Relaxed structures: Fm-3m SnF3(100) on Pm-3m BaZrO3(100)

1 cell of SnF3(100) on 2 of BaZrO3(100), with [01-1] along [011]; the film is strained by −3.4% and −3.4% in the plane and +0.0% along its normal. The learned potential PET-MAD placed the film on the substrate, for up to three pairs of terminations. DFT then relaxed up to 6 Å on each side of the interface, with the rest of the substrate held and the rest of the film rigid, and the same atoms of each slab alone.

The interface (10 Ba, 30 F, 30 O, 10 Sn and 10 Zr atoms), relaxed in r2SCAN+rVV10:
90
Lattice="4.1947 4.1947 0 -4.1947 4.1947 0 0 0 53.76" pbc="T T F"
O 0.002 2.095 7.285
O -2.094 4.192 7.286
O 2.101 4.192 7.286
Zr -2.099 6.288 7.313
O 0.002 6.289 7.285
Zr 2.095 6.288 7.313
Ba -0.002 4.192 9.22
Ba 4.193 4.192 9.22
O -2.095 2.096 9.296
O -2.095 6.29 9.296
O 0.001 2.095 11.406
Zr 2.095 2.096 11.415
O -2.094 4.194 11.408
O 2.1 4.194 11.408
O 0.001 6.289 11.406
Zr 2.095 6.291 11.415
Ba 0 0 13.49
O -2.097 2.097 13.49
O 2.097 2.097 13.49
Ba 0 4.195 13.49
Zr -2.097 2.097 15.588
O 0 2.097 15.588
Zr 2.097 2.097 15.588
O -2.097 4.195 15.588
O 2.097 4.195 15.588
O 0 6.292 15.588
Ba 0 0 17.685
O -2.097 2.097 17.685
O 2.097 2.097 17.685
Ba 0 4.195 17.685
Zr -2.097 2.097 19.783
O 0 2.097 19.783
Zr 2.097 2.097 19.783
O -2.097 4.195 19.783
O 2.097 4.195 19.783
O 0 6.292 19.783
Ba -0.004 4.21 21.865
O -2.033 6.282 21.884
O 2.04 6.305 21.88
Ba -0.003 8.376 21.859
O -0.001 2.098 23.797
Zr -2.075 2.096 23.95
O 2.089 4.198 23.93
Zr 2.057 2.096 24.008
O -2.116 4.189 23.977
O 0.004 6.275 24.065
Ba -0.053 8.319 25.932
Ba -0.024 4.256 25.973
O -1.744 2.063 26.056
O 1.894 2.152 26.104
F -2.264 4.08 27.593
F 0.26 6.302 27.718
F 1.905 4.316 27.77
Sn -1.88 2.121 28.078
F -0.163 0.995 28.287
Sn 1.878 2.11 28.391
F -0.209 3.317 28.489
F 1.948 6.433 29.956
F 3.329 3.391 30.257
F 1.407 2.856 32.171
Sn -0.869 3.32 32.188
F -3.144 3.781 32.198
F 2.861 5.237 32.191
F -0.411 5.594 32.183
Sn -0.869 7.514 32.186
F -0.877 7.508 34.167
F -0.857 3.324 34.546
F -0.41 1.4 36.526
F -2.787 2.856 36.514
Sn -0.869 3.319 36.528
F 1.051 3.781 36.541
F -1.334 5.237 36.534
Sn -0.869 7.515 36.53
F -0.877 3.313 38.51
F -0.857 7.519 38.889
F 1.407 2.856 40.856
Sn -0.869 3.32 40.873
F -3.144 3.781 40.884
F 2.861 5.237 40.876
F -0.411 5.594 40.868
Sn -0.869 7.514 40.871
F 0.052 4.001 42.905
F -0.864 7.456 42.897
F -2.396 3.497 44.035
F -0.37 1.581 44.11
Sn -0.493 3.498 44.732
Sn -0.367 7.805 45
F -0.629 5.462 45.086
F 1.459 3.52 45.169
F -1.105 2.944 46.459

The strained slab of Fm-3m SnF3(100) alone (30 F and 10 Sn atoms), relaxed in r2SCAN+rVV10:
40
Lattice="4.1947 4.1947 0 -4.1947 4.1947 0 0 0 33.6" pbc="T T F"
F -1.043 2.972 6.851
F 1.479 3.514 8.183
F -0.601 5.469 8.254
Sn -0.371 7.801 8.342
Sn -0.478 3.502 8.593
F -0.369 1.577 9.189
F -2.391 3.497 9.249
F 0.047 3.984 10.419
F -0.82 7.475 10.433
F 1.426 2.852 12.447
Sn -0.85 3.315 12.463
F -3.125 3.777 12.474
F 2.879 5.232 12.467
F -0.392 5.59 12.459
Sn -0.85 7.509 12.462
F -0.859 7.503 14.443
F -0.838 3.319 14.822
F -0.392 1.395 16.802
F -2.769 2.852 16.79
Sn -0.85 3.315 16.805
F 1.069 3.777 16.817
F -1.316 5.232 16.81
Sn -0.85 7.51 16.806
F -0.859 3.309 18.786
F -0.838 7.514 19.165
F 1.426 2.852 21.133
Sn -0.85 3.315 21.149
F -0.392 5.59 21.144
Sn -0.85 7.509 21.147
F -3.125 3.777 21.16
F 2.879 5.232 21.152
F 0.07 3.996 23.181
F -0.846 7.452 23.173
F -2.377 3.493 24.311
F -0.352 1.576 24.386
Sn -0.474 3.493 25.008
Sn -0.348 7.8 25.276
F 1.478 3.516 25.445
F -0.611 5.457 25.362
F -1.087 2.939 26.735

The interface (10 Ba, 30 F, 30 O, 10 Sn and 10 Zr atoms), relaxed in r2SCAN+rVV10:
90
Lattice="4.1947 4.1947 0 -4.1947 4.1947 0 0 0 53.76" pbc="T T F"
O 2.089 2.092 6.867
O 2.089 6.287 6.867
Ba -4.188 4.197 7.017
Ba 0.007 4.197 7.017
Zr -2.097 2.097 8.909
O -0.001 2.091 8.934
O -2.1 4.192 8.934
O 2.095 4.192 8.934
Zr -2.097 6.291 8.909
O -0.001 6.285 8.934
Ba -4.195 4.194 11.082
Ba 0 4.194 11.082
O -2.098 6.291 11.059
O 2.097 6.29 11.059
Zr -2.097 2.097 13.149
O 0 2.097 13.149
Zr 2.097 2.097 13.149
O -2.097 4.195 13.149
O 2.097 4.195 13.149
O 0 6.292 13.149
Ba 0 0 15.246
O -2.097 2.097 15.246
O 2.097 2.097 15.246
Ba 0 4.195 15.246
Zr -2.097 2.097 17.343
O 0 2.097 17.343
Zr 2.097 2.097 17.343
O -2.097 4.195 17.343
O 2.097 4.195 17.343
O 0 6.292 17.343
Ba 0 0 19.441
O -2.097 2.097 19.441
O 2.097 2.097 19.441
Ba 0 4.195 19.441
O -0.001 6.292 21.418
O -2.1 4.196 21.51
O 2.097 4.195 21.519
Zr -2.079 6.292 21.528
Zr 2.077 6.293 21.527
O -0.001 2.099 21.647
Ba -0.004 0.004 23.644
Ba -0.003 4.193 23.64
O -1.853 6.286 23.639
O 1.854 6.303 23.638
O -0.002 2.103 25.401
O -2.108 4.2 25.52
O 2.079 4.201 25.481
Zr 2.04 2.102 25.65
Zr -2.049 2.1 25.65
O -0.01 6.332 26.303
F -1.553 1.885 27.769
F 1.64 2.198 27.817
F -0.294 4.137 28.127
Sn -0.022 6.344 28.462
Sn -0.031 2.41 29.079
F 0.257 0.507 29.312
F -1.545 2.355 30.302
F 1.235 3.233 30.25
F -1.012 5.264 30.608
Sn -1.044 1.086 32.576
F 2.686 3.003 32.579
F -0.586 3.361 32.571
F -2.962 4.817 32.559
Sn -1.044 5.28 32.574
F 0.876 5.742 32.587
F -1.052 5.274 34.556
F -1.032 1.09 34.934
Sn -1.044 1.086 36.917
F 0.876 1.548 36.929
F -1.509 3.003 36.922
F 1.232 4.817 36.902
Sn -1.044 5.281 36.919
F -0.586 7.555 36.914
F -1.052 1.08 38.899
F -1.032 5.285 39.277
F -2.962 4.817 41.245
Sn -1.044 1.086 41.261
F 2.686 3.003 41.265
F -0.586 3.361 41.257
Sn -1.044 5.28 41.26
F 0.876 5.742 41.272
F -0.123 1.767 43.294
F -1.039 5.223 43.285
F 1.624 5.458 44.423
F -0.545 7.736 44.498
Sn -0.668 1.264 45.12
Sn -0.542 5.571 45.389
F -0.804 3.228 45.474
F 1.284 1.287 45.557
F 2.914 4.905 46.847
